Relaxed structures: amorphous Si15Te85 oxide

A learned potential made each cell by melting and quenching, and DFT then relaxed it at 0 K.

A cell of the glass, with its volume free (O66Si5Te28), relaxed in r2SCAN+rVV10:
99
Lattice="11.4412 0 0 0 11.4412 0 0 0 11.4412" pbc="T T T"
O 0.421 4.386 0.008
O 9.619 2.849 0.095
O 4.7 10.951 0.073
O 6.829 6.319 0.153
O 5.077 4.102 0.331
Te 8.449 7.395 0.316
O 9.287 10.294 0.453
Te 5.786 1.314 0.58
O 0.144 7.268 0.572
O 2.129 9.107 0.909
Te 0.95 2.681 0.956
Te 5.696 9.536 1.117
O 2.575 3.703 1.151
O 6.824 11.155 1.296
O 7.276 2.34 1.358
O 7.344 8.494 1.557
O 9.144 6.586 1.849
Te 9.105 2.89 1.883
O 4.745 1.472 2.112
O 9.631 1.023 2.175
O 11.149 3.211 2.302
Te 11.339 6.519 2.31
Te 2.384 10.445 2.337
O 0.579 10.859 2.494
O 1.873 1.802 2.565
O 2 6.407 2.676
O 4.531 5.463 2.838
Te 6.394 5.316 2.938
Te 8.747 10.874 2.853
O 11.046 7.986 3.333
O 5.219 10.305 3.304
Te 3.48 7.287 3.426
Te 3.262 2.684 3.512
O 2.423 9.041 3.602
O 7.608 0.485 3.886
O 6.515 6.786 4.106
Te 5.562 0.47 4.212
O 6.393 3.892 4.205
Te 0.104 0.572 4.435
O 10.015 10.883 4.387
O 3.447 1.053 4.451
O 8.888 5.62 4.619
Te 8.396 7.616 4.682
O 1.842 3.327 4.831
O 3.033 6.882 5.213
O 1.234 10.732 5.16
O 7.466 9.357 5.279
O 9.685 3.166 5.528
O 4.259 3.934 5.707
Te 10.384 4.945 5.692
Si 5.855 3.822 5.759
Te 0.867 8.796 5.765
O 10.04 8.135 5.907
O 5.548 11.01 5.971
O 5.117 8.376 6.123
O 6.378 2.354 6.218
Si 6.235 9.563 6.291
O 11.203 0.996 6.372
Te 2.284 4.203 6.466
O 7.774 7.216 6.504
O 6.575 4.917 6.684
O 2.574 9.233 6.693
O 0.368 3.942 6.925
O 8.609 0.926 7.109
Te 3.677 7.782 7.197
O 11.415 9.768 7.228
Te 10.057 2.176 7.285
O 9.3 5.187 7.282
Si 7.75 5.814 7.322
O 0.968 7.224 7.273
O 2.692 2.654 7.501
Te 9.591 9.254 7.548
O 6.687 9.601 7.885
Te 6.818 1.634 7.95
O 7.847 3.001 8.614
O 10.11 7.764 8.638
Si 0.236 7.237 8.721
O 5.131 2.748 8.78
O 7.326 6.143 8.847
O 4.192 8.857 8.776
Te 1.478 0.209 8.857
Si 3.545 2.596 8.915
O 0.213 1.512 9.143
O 0.221 5.76 9.331
Te 5.503 10.2 9.333
O 10.03 10.321 9.279
O 3.079 1.139 9.504
O 1.094 8.257 9.72
O 4.839 5.669 9.769
O 2.883 3.756 9.873
O 7.394 0.027 9.962
Te 10.506 4.387 10.111
Te 6.534 4.947 10.213
Te 9.216 0.081 10.513
O 6.222 9.025 10.641
O 1.346 10.869 10.568
O 9.226 5.526 10.801
Te 3.491 4.951 11.244
Te 0.494 9.147 11.313

A cell of the glass, with its volume free (O66Si5Te28), relaxed in r2SCAN+rVV10:
99
Lattice="11.5687 0 0 0 11.5687 0 0 0 11.5687" pbc="T T T"
Te 7.978 2.605 0.104
O 10.964 0.046 0.21
O 9.866 2.678 0.186
O 5.901 7.507 0.223
O 9.941 5.862 0.271
O 4.612 5.105 0.389
Si 6.024 5.896 0.523
O 5.294 2.14 0.621
Si 1.949 7.186 0.728
O 3.167 0.863 0.759
Te 7.202 11.117 0.901
O 4.602 9.915 1.064
O 3.321 7.503 1.518
O 0.319 9.67 1.666
O 8.721 10.36 1.653
O 0.77 6.903 1.815
O 7.893 1.469 1.92
Te 4.49 1.401 2.148
O 8.368 3.984 2.099
O 6.331 5.822 2.133
Te 11.373 4.433 2.161
Te 4.746 8.591 2.339
O 3.129 2.63 2.765
Te 11.151 8.224 2.75
O 10.917 2.769 2.941
Te 8.219 5.912 2.866
Te 9.876 11.467 3.087
O 5.774 2.824 3.226
Te 3.272 4.512 3.272
O 6.116 10.077 3.262
O 1.372 4.557 3.381
O 10.368 5.456 3.358
Te 7.662 2.83 3.491
O 3.346 9.347 3.53
O 10.246 9.775 3.786
O 8.234 0.011 4.122
O 0.83 8.298 4.17
O 7.541 4.754 4.261
O 3.108 6.594 4.512
O 8.238 7.141 4.545
O 10.928 0.611 4.717
Te 7.05 10.231 4.918
Te 11.37 2.44 4.988
O 3.609 4.077 5.046
Te 2.66 8.361 5.017
O 9.733 3.044 5.523
O 5.932 0.001 5.597
Te 5.177 6.315 5.616
O 4.8 8.152 5.669
Te 3.196 2.248 6.218
Te 8.559 6.214 6.262
Te 6.848 1.75 6.541
Te 10.699 9.141 6.716
O 0.952 10.183 6.681
O 8.615 10.991 6.713
O 4.995 2.3 6.806
O 6.725 6.53 6.808
O 0.229 7.564 7.021
O 0.277 2.152 7.063
O 9.099 7.798 7.09
O 7.254 3.549 7.229
O 4.288 5.809 7.213
O 2.878 0.68 7.349
O 11.143 4.954 7.364
O 2.784 3.523 7.55
Si 0.275 6.258 8.01
Si 3.139 5.043 8.064
O 6.934 0.903 8.214
Te 10.618 3.126 8.183
O 1.86 5.982 8.152
Te 1.363 11.356 8.152
O 6.952 9.639 8.479
O 10.365 9.688 8.477
Te 8.31 10.987 8.543
O 8.52 5.527 8.634
O 2.555 10.036 8.856
Te 7.035 4.453 9.004
O 10.643 1.299 9.403
O 3.754 4.884 9.548
O 11.236 6.67 9.476
O 0.192 3.541 9.638
O 8.087 3.035 9.682
O 4.591 8.785 9.842
Te 6.446 8.376 9.996
O 1.976 0.969 10.072
O 4.64 11.476 10.265
Te 9.614 6.943 10.434
Te 3.687 1.74 10.646
Te 3.439 10.095 10.657
Te 11.526 1.868 10.972
O 7.909 0.712 11.077
Si 3.286 4.78 11.1
O 7.117 5.292 11.065
O 7.309 9.662 11.081
O 1.548 8.306 11.228
Te 0.105 9.854 11.281
O 10.245 8.604 11.413
O 2.72 3.315 11.451
O 2.108 5.78 11.513

A cell of the glass, with its volume free (O66Si5Te28), relaxed in r2SCAN+rVV10:
99
Lattice="11.4979 0 0 0 11.4979 0 0 0 11.4979" pbc="T T T"
O 10.822 4.63 0.095
O 8.95 6.512 0.107
Si 0.855 7.997 0.681
O 4.248 1.649 0.751
Te 7.36 7.201 0.906
O 11.411 9.265 0.995
O 2.412 8.341 1.099
O 1.669 11.475 1.246
O 5.082 8.535 1.271
O 11.324 1.987 1.395
O 0.297 6.656 1.366
Te 11.327 11.162 1.393
O 2.126 3.485 1.507
Te 10.118 5.574 1.593
O 3.449 6.036 1.596
O 8.781 3.95 1.702
O 8.274 8.588 1.738
Te 7.354 11.095 1.84
Te 3.748 11.27 1.756
O 8.091 1.261 2.155
Te 3.629 4.405 2.424
Te 7.237 3.294 2.485
Te 3.598 7.965 2.589
O 5.648 11.42 2.601
Te 0.808 2.795 2.749
O 11.292 4.357 2.857
O 6.566 5.145 2.996
O 3.314 1.062 3.129
O 3.313 9.878 3.142
O 8.063 10.399 3.536
O 1.774 7.65 3.639
O 2.49 4.724 3.872
O 11.097 9.968 3.888
O 7.152 7.631 4.049
Te 8.869 8.679 4.005
O 7.855 3.063 4.242
O 9.299 5.498 4.539
Te 1.074 6.318 4.813
Te 6.87 5.885 4.856
O 4.956 6.11 4.967
O 1.454 0.393 5.093
Te 3.358 0.689 5.064
Te 9.619 3.778 5.137
Te 0.938 9.591 5.074
O 3.359 2.435 5.49
O 0.167 7.848 5.686
O 8.806 9.317 5.778
O 9.53 0.641 5.985
O 2.447 6.407 6.098
Te 7.92 11.208 6.247
Te 3.973 4.901 6.391
O 10.981 4.518 6.507
O 6.888 1.47 6.662
O 8.459 3.745 6.655
O 7.103 7.126 6.695
O 0.055 10.349 6.732
O 5.827 3.996 6.807
Te 11.479 0.767 6.909
Si 7.065 3.001 7.124
Te 4.034 8.19 7.338
O 3.167 10.156 7.345
O 4.569 6.247 7.67
O 9.61 6.384 7.862
O 1.683 0.766 7.973
Si 10.656 5.132 7.972
O 2.901 4.289 8.118
O 8.153 10.752 8.086
Te 7.988 7.315 8.281
O 0.536 5.837 8.53
O 10.533 0.615 8.636
O 2.641 7.818 8.588
O 5.348 8.691 8.627
Si 2.437 10.947 8.555
O 7.26 2.964 8.743
Te 0.603 8.417 8.822
O 10.141 3.986 9.009
O 7.297 5.799 9.205
Te 5.503 0.222 9.421
O 10.251 9.226 9.364
O 1.323 10.072 9.373
O 4.665 2.009 9.521
Te 2.127 5.22 9.555
Te 5.593 4.94 9.691
Te 9.498 10.908 9.704
O 3.532 11.29 9.712
O 1.19 3.664 10.006
Si 7.408 2.636 10.307
Te 10.772 3.024 10.549
O 6.832 1.119 10.576
O 0.839 7.698 10.552
Te 3.203 2.212 10.79
O 8.906 2.517 10.85
O 5.074 6.372 10.768
O 6.876 8.273 10.848
Te 4.928 8.558 10.759
O 3.705 4.042 10.87
O 5.62 10.474 10.888
O 6.592 3.881 11.035
O 10.885 0.002 11.081

A cell of the glass, with its volume free (O66Si5Te28), relaxed in r2SCAN+rVV10:
99
Lattice="11.515 0 0 0 11.515 0 0 0 11.515" pbc="T T T"
Te 1.578 6.303 0.054
Te 10.238 0.072 0.25
O 8.137 5.382 0.399
O 0.579 0.819 0.483
O 8.612 8.641 0.566
O 3.535 5.58 1.228
Te 4.866 8.852 1.405
O 7.181 1.554 1.662
O 1.142 6.826 1.793
O 6.057 4.72 1.9
Si 7.486 5.46 1.862
O 4.072 10.455 1.878
Te 4.491 1.882 2.02
O 7.218 7.034 2.132
Si 7.885 8.512 2.062
O 0.11 9.37 2.131
O 6.579 9.491 2.186
Te 10.867 7.733 2.404
O 2.758 1.159 2.457
Te 1.947 10.864 2.47
O 8.67 4.889 2.832
O 4.266 7.787 2.817
O 3.875 3.449 2.934
Te 4.3 5.518 2.924
O 9.42 0.648 3.021
O 9.07 8.767 3.111
Te 1.406 3.86 3.223
O 0.549 0.393 3.299
Te 7.404 0.82 3.412
O 5.308 1.179 3.526
O 11.341 4.698 3.791
O 2.438 5.347 3.782
Si 10.645 0.455 4.054
O 11.497 7.623 4.223
O 2.583 10.319 4.236
O 7.643 2.443 4.315
Te 8.992 4.211 4.569
O 1.683 2.832 4.821
O 6.875 7.441 4.911
O 10.719 1.81 4.978
O 10.551 10.679 5.05
O 7.346 4.893 5.198
O 9.653 5.99 5.393
Te 2.433 8.751 5.463
Te 5.942 9.204 5.458
Te 0.031 6.213 5.628
O 4.21 8.187 5.597
O 7.798 10.393 5.688
Si 0.503 2.304 5.862
Te 9.398 9.431 5.916
Te 5.366 3.642 6.096
O 5.341 1.57 6.227
Te 7.113 6.495 6.55
Te 3.853 0.477 6.587
O 2.649 5.966 6.616
O 1.047 1.056 6.706
O 0.099 3.621 6.718
O 5.455 5.619 6.736
O 0.015 7.814 6.802
O 5.085 10.563 6.755
O 2.43 9.824 6.962
O 6.418 8.372 7.144
O 3.869 3.494 7.317
Te 8.107 1.884 7.354
O 6.69 3.304 7.396
O 9.071 3.583 7.494
O 9.779 10.088 7.607
O 10.135 1.382 8.008
Te 2.659 4.854 8.04
O 10.896 5.672 8.01
Te 11.456 0.047 8.248
O 3.951 0.682 8.505
Te 10.668 3.836 8.568
Te 11.323 7.558 8.889
O 7.534 1.253 9.009
O 1.577 6.758 8.961
O 3.973 5.72 9.231
O 0.958 1.45 9.278
Te 2.871 8.468 9.287
O 1.115 9.166 9.299
Te 5.22 10.972 9.426
O 6.744 4.876 9.739
O 8.319 7.026 9.807
O 9.393 4.552 9.883
O 10.585 10.952 10.036
O 3.645 10.139 10.156
Si 8.161 5.465 10.31
Te 8.091 8.916 10.257
O 6.271 8.907 10.47
O 4.562 3.415 10.839
Te 5.078 5.139 10.76
O 5.509 0.546 10.912
Te 1.83 1.825 10.913
O 11.421 7.039 10.909
Te 7.483 1.516 11.125
O 1.188 3.504 11.138
O 2.708 7.887 11.158
O 9.52 1.787 11.338
O 8.074 11.227 11.25

A cell of the glass, with its volume free (O66Si5Te28), relaxed in r2SCAN+rVV10:
99
Lattice="11.5012 0 0 0 11.5012 0 0 0 11.5012" pbc="T T T"
O 0.922 6.419 0.695
O 9.227 8.156 0.697
O 7.921 10.816 0.731
O 2.122 8.947 0.802
O 6.364 8.776 1
O 2.301 3.825 1.099
O 6.194 4.28 1.069
O 4.591 2.201 1.175
Si 7.082 5.634 1.295
Te 10.381 6.071 1.314
Te 9.652 11.004 1.538
O 8.53 5.173 1.84
O 11.097 4.293 1.994
O 0.649 1.779 2.132
Si 5.453 3.273 2.117
Te 2.052 0.232 2.229
O 6.217 6.512 2.299
Te 6.609 10.128 2.287
O 3.908 7.716 2.366
O 9.113 0.958 2.545
Te 1.177 3.542 2.677
O 3.356 10.237 2.698
O 6.65 2.337 2.792
O 10.66 6.934 2.898
Te 2.257 8.635 2.866
O 0.785 10.53 2.868
O 8.349 9.74 3.002
O 4.503 3.976 3.184
Si 5.276 7.418 3.212
Te 8.377 2.901 3.503
O 2.332 5.564 3.53
O 5.948 8.843 3.626
O 2.57 1.093 3.866
O 8.069 6.99 4.184
O 7.341 4.329 4.402
O 4.936 6.526 4.541
Te 9.343 8.392 4.507
Te 3.665 5.083 4.707
O 2.984 8.906 4.788
O 8.298 1.931 5.102
Te 3.981 0.331 5.203
O 9.861 4.727 5.249
O 10.006 11.194 5.188
Te 8.116 11.412 5.342
Te 8.213 5.579 5.588
Te 0.09 6.005 5.739
O 8.246 9.312 5.796
Te 0.395 11.25 5.835
O 3.93 2.141 5.865
O 0.233 1.627 6.043
O 1.055 4.12 6.004
O 9.775 7.149 5.996
O 2.675 6.369 6.063
O 0.669 8.076 6.07
O 5.711 0.054 6.441
O 2.634 11.263 6.354
Te 2.588 8.202 6.494
O 4.726 8.613 6.757
Si 0.699 2.899 6.969
O 8.205 0.258 7.207
O 11.286 5.934 7.623
Te 6.32 8.165 7.557
O 0.113 10.801 7.626
O 6.372 2.436 7.673
Te 3.858 2.777 7.731
O 8.542 4.075 7.832
O 1.958 2.42 7.908
O 10.988 3.15 8.035
Te 6.47 0.392 8.165
O 6.053 4.977 8.213
Si 7.074 3.723 8.408
O 6.657 9.794 8.414
O 4.168 1.146 8.549
Te 10.343 8.335 8.518
O 3.442 5.788 8.668
Te 10.244 4.587 9.02
O 8.761 7.534 9.048
O 5.616 7.552 9.268
Te 2.542 10.989 9.28
Te 10.599 0.24 9.525
O 8.339 1.018 9.614
Te 4.902 5.751 9.749
O 2.731 9.073 9.697
O 9.938 9.957 9.673
O 7.164 3.428 10.035
O 0.511 4.735 10.041
O 11.276 7.594 10
O 3.832 3.473 10.197
O 0.875 11.328 10.273
Te 1.358 6.414 10.38
O 9.894 3.198 10.463
O 3.537 11.33 10.8
Te 8.348 2.256 11.006
Te 7.785 8.303 11.073
O 3.737 6.972 11.165
O 10.132 0.642 11.424
O 7.256 6.446 11.363
Te 3.756 8.841 11.369
Te 3.079 2.418 11.487

A cell of the glass, with its volume free (O66Si5Te28), relaxed in r2SCAN+rVV10:
99
Lattice="11.5282 0 0 0 11.5282 0 0 0 11.5282" pbc="T T T"
Te 11.373 4.068 0.104
Te 6.081 0.979 0.174
O 3.252 5.272 0.269
O 0.925 6.41 0.283
O 5.819 8.645 0.262
Te 2.942 0.231 0.389
O 7.27 5.288 0.375
O 8.194 9.177 0.395
O 2.947 7.985 0.805
O 9.973 5.131 0.975
O 7.825 0.329 1.135
O 8.043 2.956 1.347
O 0.306 8.898 1.29
O 5.125 11.389 1.345
O 0.136 3.046 1.589
Te 4.618 5.436 1.561
O 2.899 1.554 1.75
O 4.914 3.617 1.653
Te 6.864 9.204 1.848
Te 8.298 4.705 1.941
Te 1.589 7.713 2.079
Te 8.899 1.328 2.314
O 0.735 0.154 2.492
O 7.723 7.625 2.598
O 5.161 8.346 2.875
O 3.388 5.686 3.024
O 2.348 9.271 3.036
Te 1.562 1.697 3.196
O 9.545 10.976 3.188
Te 5.506 2.303 3.475
O 9.558 3.864 3.519
O 7.591 1.437 3.65
O 6.496 3.901 3.766
Te 10.963 5.167 3.9
O 9.589 6.517 3.987
Te 4.031 9.426 3.958
Si 8.147 7.25 4.148
Te 11.176 10.892 4.149
O 2.935 0.626 4.208
O 3.768 3.206 4.289
O 0.595 6.877 4.556
O 11.501 1.156 4.657
O 7.024 6.27 4.793
Te 2.998 4.838 4.889
O 8.286 8.568 5.074
O 5.404 1.459 5.241
O 3.582 8.243 5.296
O 11.12 4.401 5.622
Te 8.038 10.448 5.559
Te 6.559 4.682 5.742
O 4.544 5.512 5.695
O 9.899 10.759 5.827
Te 3.568 0.903 6.045
Te 9.574 2.953 6.102
O 8.53 4.516 6.121
Te 0.874 7.703 6.215
O 1.952 11.142 6.317
O 7.997 1.705 6.577
O 4.605 10.934 6.569
O 2.586 3.822 6.734
O 10.682 7.239 6.821
O 1.82 6.283 6.954
O 7.647 10.156 7.316
O 6.46 5.812 7.423
Te 4.66 8.851 7.555
Si 1.845 10.481 7.778
Te 1.231 4.433 7.944
Te 6.744 1.399 7.988
O 5.898 3.019 8.027
O 9.953 3.228 7.978
O 2.813 9.176 7.955
O 0.307 9.934 7.961
Te 4.815 5.277 8.26
Te 9.395 6.845 8.309
O 4.24 7.077 8.32
O 1.519 2.673 8.84
O 2.212 0.061 8.9
Te 10.315 10.626 8.899
O 11.225 0.808 9.085
O 9.807 8.557 9.097
O 8.147 1.753 9.315
O 5.113 9.369 9.318
Si 9.098 3.091 9.386
O 2.212 5.144 9.393
O 10.588 5.993 9.415
Si 1.224 1.243 9.472
O 8.123 4.371 9.53
O 7.834 6.941 9.883
O 5.649 5.378 9.981
O 1.033 8.232 10.078
Si 7.254 5.497 10.312
Te 6.959 9.24 10.293
O 6.618 11.183 10.432
O 10.076 2.94 10.67
Te 2.485 6.829 10.684
O 10.873 10.191 10.677
O 4.198 1.102 10.815
O 1.483 1.222 11.077
Te 10.974 8.237 11.093
